Relaxed structures from a DFT study of Si(nPr)Cl3 adsorbed on amorphous SiO2 with 4.1 F per nm²

They can include metastable forms and reference structures, such as a clean host or a free molecule. Learned potentials proposed many of the starting structures, and made any amorphous part.

A slab (C3Cl3F6H13O54Si30), relaxed in r2SCAN+rVV10 with the first 34 atoms held:
109
Lattice="12.0481 0 0 -0.1842 12.0409 0 0 0 31" pbc="T T F"
H 6.495 8.504 5
H 1.397 2.37 5.221
H 5.891 4.253 5.189
H 11.44 11.547 5.236
O 0.269 11.591 5.618
O 0.771 2.226 5.933
O 8.161 3.645 6.092
H 10.633 4.226 6.212
Si 6.606 3.958 6.436
Si 6.571 8.685 6.449
Si 0.771 0.764 6.654
O 7.192 10.182 6.744
H 2.94 4.14 6.884
Si 9.444 3.98 7.027
O 5.941 2.668 7.147
O 7.549 7.546 7.092
O 5.076 8.57 7.086
O 2.237 0.405 7.21
O 6.488 5.182 7.481
O 9.145 0.083 7.704
O 11.695 0.874 7.784
O 9.067 5.368 7.81
O 3.884 10.753 7.875
O 9.703 2.679 7.951
Si 7.654 6.183 7.968
Si 7.948 10.878 8
Si 3.326 0.06 8.346
Si 10.2 1.178 8.301
Si 4.285 9.267 8.312
O 8.806 9.659 8.647
O 2.967 8.441 8.835
O 6.863 11.426 9.101
O 5.329 9.28 9.562
O 2.308 11.819 9.685
Si 3.014 4.301 8.329
O 3.021 5.895 8.473
O 4.472 1.162 8.658
Si 5.359 2.514 8.661
O 4.379 3.744 8.989
O 1.797 3.604 9.142
O 7.309 6.454 9.52
Si 2.851 7.027 9.581
O 6.533 2.621 9.788
O 10.346 1.1 9.901
Si 9.179 9.476 10.223
O 1.404 6.799 10.284
O 11.729 3.292 10.544
O 10.658 10.016 10.496
O 4.122 7.044 10.6
Si 1.298 3.321 10.659
O 9.005 7.96 10.741
Si 7.101 11.495 10.71
O 9.044 3.182 10.752
Si 10.459 2.371 10.909
Si 4.968 8.406 10.928
Si 7.613 2.442 10.979
Si 7.66 7.081 10.96
Si 1.99 0.292 11.127
O 7.959 0.869 11.057
O 8.143 10.347 11.1
O 1.951 1.926 11.194
O 0.302 11.822 11.328
O 6.407 7.959 11.516
O 1.705 4.58 11.633
Si 1.169 6.121 11.743
O 5.847 11.368 11.731
Si 11.417 10.605 11.793
O 3.995 9.284 11.871
O 7.973 5.919 12.033
O 11.698 6.109 12.334
O 0.253 9.358 12.315
O 2.719 11.617 12.257
O 10.734 1.83 12.394
O 7.107 2.81 12.481
O 1.916 7.176 12.743
O 10.375 11.25 12.875
Si 3.342 10.29 12.963
Si 1.13 8.482 13.363
Si 5.889 11.386 13.375
Si 10.289 0.707 13.454
F 9.274 4.195 13.471
Si 8.571 5.609 13.484
H 3.77 2.041 13.653
O 8.764 1.049 13.848
Si 7.4 1.913 13.818
H 3.319 4.925 13.832
O 6.211 0.836 13.944
H 2.133 2.667 13.877
Si 11.297 6.491 13.88
O 9.696 6.672 13.937
O 2.26 9.504 13.885
F 7.094 10.497 13.853
O 4.518 10.789 13.938
H 4.981 4.403 14.059
C 3.021 2.309 14.403
O 0.024 7.832 14.366
F 7.426 5.571 14.543
C 4.048 4.619 14.592
Cl 5.136 7.652 14.649
F 11.173 0.863 14.741
F 11.726 5.298 14.81
H 2.75 1.401 14.945
F 7.325 2.867 15.056
C 3.549 3.379 15.348
Si 4.307 6.088 15.677
H 4.368 2.979 15.952
H 2.757 3.661 16.049
Cl 2.5 6.734 16.389
Cl 5.495 5.655 17.271

A slab (C3Cl3F6H13O54Si30), relaxed in r2SCAN+rVV10 with the first 34 atoms held:
109
Lattice="12.0481 0 0 -0.1842 12.0409 0 0 0 31" pbc="T T F"
H 6.495 8.504 5
H 1.397 2.37 5.221
H 5.891 4.253 5.189
H 11.44 11.547 5.236
O 0.269 11.591 5.618
O 0.771 2.226 5.933
O 8.161 3.645 6.092
H 10.633 4.226 6.212
Si 6.606 3.958 6.436
Si 6.571 8.685 6.449
Si 0.771 0.764 6.654
O 7.192 10.182 6.744
H 2.94 4.14 6.884
Si 9.444 3.98 7.027
O 5.941 2.668 7.147
O 7.549 7.546 7.092
O 5.076 8.57 7.086
O 2.237 0.405 7.21
O 6.488 5.182 7.481
O 9.145 0.083 7.704
O 11.695 0.874 7.784
O 9.067 5.368 7.81
O 3.884 10.753 7.875
O 9.703 2.679 7.951
Si 7.654 6.183 7.968
Si 7.948 10.878 8
Si 3.326 0.06 8.346
Si 10.2 1.178 8.301
Si 4.285 9.267 8.312
O 8.806 9.659 8.647
O 2.967 8.441 8.835
O 6.863 11.426 9.101
O 5.329 9.28 9.562
O 2.308 11.819 9.685
Si 3.017 4.298 8.328
O 3.026 5.895 8.453
O 4.471 1.163 8.66
Si 5.36 2.515 8.66
O 4.383 3.746 8.989
O 1.807 3.6 9.152
O 7.316 6.453 9.523
Si 2.854 7.019 9.568
O 6.543 2.624 9.774
O 10.348 1.099 9.903
Si 9.184 9.482 10.223
O 1.407 6.775 10.264
O 10.661 10.033 10.496
O 11.742 3.275 10.555
O 4.132 7.033 10.579
Si 1.312 3.316 10.671
O 9.009 7.966 10.741
Si 7.103 11.497 10.708
O 9.051 3.185 10.758
Si 10.461 2.368 10.915
Si 4.973 8.394 10.92
O 7.958 0.873 11.05
Si 7.614 2.448 10.972
Si 7.667 7.082 10.962
Si 2.007 0.292 11.134
O 8.147 10.351 11.1
O 1.974 1.926 11.217
O 0.318 11.83 11.354
O 6.409 7.954 11.519
O 1.709 4.576 11.642
Si 1.183 6.119 11.735
O 5.85 11.361 11.731
Si 11.412 10.619 11.8
O 4.001 9.258 11.876
O 7.98 5.932 12.046
O 2.756 11.614 12.248
O 11.714 6.103 12.338
O 0.237 9.369 12.33
O 10.721 1.835 12.409
O 7.088 2.818 12.461
O 1.921 7.204 12.703
O 10.361 11.262 12.874
Si 3.36 10.28 12.956
Si 1.137 8.489 13.352
Si 5.896 11.388 13.373
Si 10.245 0.712 13.457
Cl 4.548 5.151 13.539
Si 8.547 5.68 13.523
F 9.187 4.238 13.576
O 8.717 1.053 13.825
Si 7.359 1.93 13.803
O 6.17 0.848 13.929
Si 11.309 6.499 13.877
O 9.717 6.716 13.923
O 2.268 9.509 13.878
F 7.122 10.535 13.861
O 4.545 10.745 13.94
H 3.736 2.173 14.218
H 1.507 1.102 14.431
O 0.056 7.825 14.372
F 7.415 5.786 14.588
H 1.797 3.728 14.662
F 11.085 0.863 14.775
F 11.707 5.302 14.819
F 7.296 2.879 15.042
H 2.725 0.065 15.193
C 2.226 1.033 15.249
C 3.23 2.175 15.19
C 2.561 3.534 15.423
Si 3.745 4.949 15.415
H 4.012 2.018 15.939
Cl 2.824 6.706 15.913
H 1.656 1.058 16.18
H 2.041 3.547 16.388
Cl 5.238 4.656 16.763

A slab (C3Cl3F6H13O54Si30), relaxed in r2SCAN+rVV10 with the first 34 atoms held:
109
Lattice="12.0481 0 0 -0.1842 12.0409 0 0 0 31" pbc="T T F"
H 6.495 8.504 5
H 1.397 2.37 5.221
H 5.891 4.253 5.189
H 11.44 11.547 5.236
O 0.269 11.591 5.618
O 0.771 2.226 5.933
O 8.161 3.645 6.092
H 10.633 4.226 6.212
Si 6.606 3.958 6.436
Si 6.571 8.685 6.449
Si 0.771 0.764 6.654
O 7.192 10.182 6.744
H 2.94 4.14 6.884
Si 9.444 3.98 7.027
O 5.941 2.668 7.147
O 7.549 7.546 7.092
O 5.076 8.57 7.086
O 2.237 0.405 7.21
O 6.488 5.182 7.481
O 9.145 0.083 7.704
O 11.695 0.874 7.784
O 9.067 5.368 7.81
O 3.884 10.753 7.875
O 9.703 2.679 7.951
Si 7.654 6.183 7.968
Si 7.948 10.878 8
Si 3.326 0.06 8.346
Si 10.2 1.178 8.301
Si 4.285 9.267 8.312
O 8.806 9.659 8.647
O 2.967 8.441 8.835
O 6.863 11.426 9.101
O 5.329 9.28 9.562
O 2.308 11.819 9.685
Si 3.011 4.297 8.329
O 3.003 5.891 8.477
O 4.471 1.163 8.659
Si 5.358 2.516 8.661
O 4.382 3.748 8.988
O 1.8 3.583 9.136
O 7.305 6.457 9.518
Si 2.841 7.027 9.582
O 6.538 2.623 9.782
O 10.35 1.096 9.902
Si 9.181 9.477 10.223
O 1.393 6.812 10.286
O 10.661 10.016 10.5
O 11.74 3.278 10.551
O 4.12 7.041 10.592
O 9.055 3.187 10.741
Si 1.309 3.316 10.661
O 9.002 7.961 10.738
Si 7.104 11.497 10.708
Si 10.463 2.367 10.909
Si 4.967 8.4 10.923
O 7.966 0.87 11.048
Si 7.624 2.446 10.966
Si 7.658 7.082 10.957
Si 1.999 0.293 11.132
O 8.144 10.348 11.1
O 1.968 1.924 11.199
O 0.312 11.822 11.344
O 6.403 7.955 11.522
O 1.708 4.59 11.608
Si 1.175 6.123 11.746
O 5.85 11.371 11.732
Si 11.414 10.61 11.799
O 4.005 9.271 11.883
O 7.97 5.922 12.03
O 0.24 9.364 12.339
O 2.734 11.614 12.259
O 10.714 1.835 12.404
O 11.712 6.097 12.364
O 7.131 2.814 12.467
O 1.925 7.191 12.727
O 10.362 11.254 12.871
Si 3.352 10.287 12.964
Cl 4.422 4.165 13.395
Si 1.137 8.481 13.363
Si 5.891 11.397 13.373
Si 10.265 0.707 13.456
Si 8.531 5.691 13.511
F 9.185 4.257 13.588
Si 7.386 1.927 13.809
O 6.186 0.855 13.935
O 8.739 1.044 13.852
Si 11.284 6.504 13.893
O 9.688 6.746 13.905
O 2.273 9.498 13.89
F 7.108 10.53 13.862
O 4.534 10.771 13.944
O 0.058 7.817 14.388
Cl 1.641 2.747 14.525
F 7.369 5.782 14.551
F 11.135 0.849 14.756
F 11.614 5.317 14.865
F 7.317 2.876 15.052
Si 3.314 3.786 15.071
H 4.615 1.904 15.793
Cl 2.725 5.587 15.84
C 4.286 2.819 16.301
H 5.195 3.389 16.524
H 2.61 1.935 17.339
C 3.528 2.474 17.587
H 4.669 0.693 18.058
H 3.218 3.396 18.088
C 4.378 1.634 18.531
H 5.293 2.163 18.809
H 3.835 1.396 19.447
